Relaxed structures from a DFT study of a free-standing (010) film of 6 cation layers cut from monoclinic (P21/c) Hf0.5Zr0.5O2; Hf and Zr in alternate planes, 1×2 cell, bare

They can include metastable forms, forms that only their symmetry keeps from distorting, and reference structures, such as a clean host or a free molecule. Many lattices were held, and may come from another functional. Learned potentials proposed many of the starting structures, and made any amorphous part.

A film (12 Hf, 48 O and 12 Zr atoms), relaxed in r2SCAN+rVV10:
72
Lattice="5.1073 0 0 1.6838 10.4016 0 0 0 28.8" pbc="T T F"
O 5.513 2.539 7.004
O 3.411 5.154 7.005
O 6.355 7.74 7.004
O 4.253 10.355 7.005
Zr 1.498 1.256 8.028
Zr 2.34 6.457 8.028
Hf 4.463 3.842 8.082
Hf 5.304 9.043 8.082
O 0.858 5.144 8.831
O 1.7 10.345 8.831
O 2.965 2.56 8.874
O 3.807 7.76 8.874
O 5.515 2.649 9.634
O 3.459 5.106 9.613
O 6.357 7.85 9.634
O 4.301 10.307 9.613
Hf 1.878 3.898 10.445
Hf 2.72 9.099 10.445
Zr 4.035 1.208 10.454
Zr 4.877 6.409 10.454
O 0.624 0.533 11.35
O 1.466 5.734 11.35
O 3.186 2.725 11.592
O 4.028 7.926 11.592
O 3.176 0.21 12.124
O 0.834 3.322 12.137
O 4.018 5.411 12.124
O 1.676 8.523 12.137
Zr 1.698 1.538 12.888
Zr 2.54 6.739 12.888
Hf 4.331 3.769 13.324
Hf 5.173 8.969 13.324
O 5.053 1.799 13.939
O 5.895 6.999 13.939
O 2.715 2.763 14.319
O 3.557 7.963 14.319
O 2.293 0.137 14.489
O 3.135 5.338 14.489
O 5.493 4.38 14.838
O 6.335 9.581 14.838
Zr 3.908 1.17 15.476
Zr 4.75 6.371 15.476
Hf 2.12 4.128 15.906
Hf 2.962 9.329 15.906
O 0.445 0.725 16.622
O 1.287 5.926 16.622
O 3.549 2.784 16.719
O 4.391 7.985 16.719
O 2.766 0.085 17.207
O 3.608 5.286 17.207
O 1 3.169 17.417
O 1.842 8.37 17.417
Zr 1.456 1.323 18.32
Zr 2.298 6.523 18.32
Hf 4.44 3.82 18.37
Hf 5.282 9.021 18.37
O 5.094 0.052 19.151
O 3.003 2.561 19.204
O 5.936 5.253 19.151
O 3.845 7.762 19.204
O 3.393 5.15 19.925
O 4.235 10.351 19.925
O 5.516 2.605 19.957
O 6.358 7.806 19.957
Hf 1.907 3.884 20.708
Hf 2.749 9.085 20.708
Zr 4.026 1.273 20.775
Zr 4.868 6.473 20.775
O 2.944 2.595 21.796
O 0.853 5.166 21.787
O 3.786 7.796 21.796
O 1.695 10.366 21.787
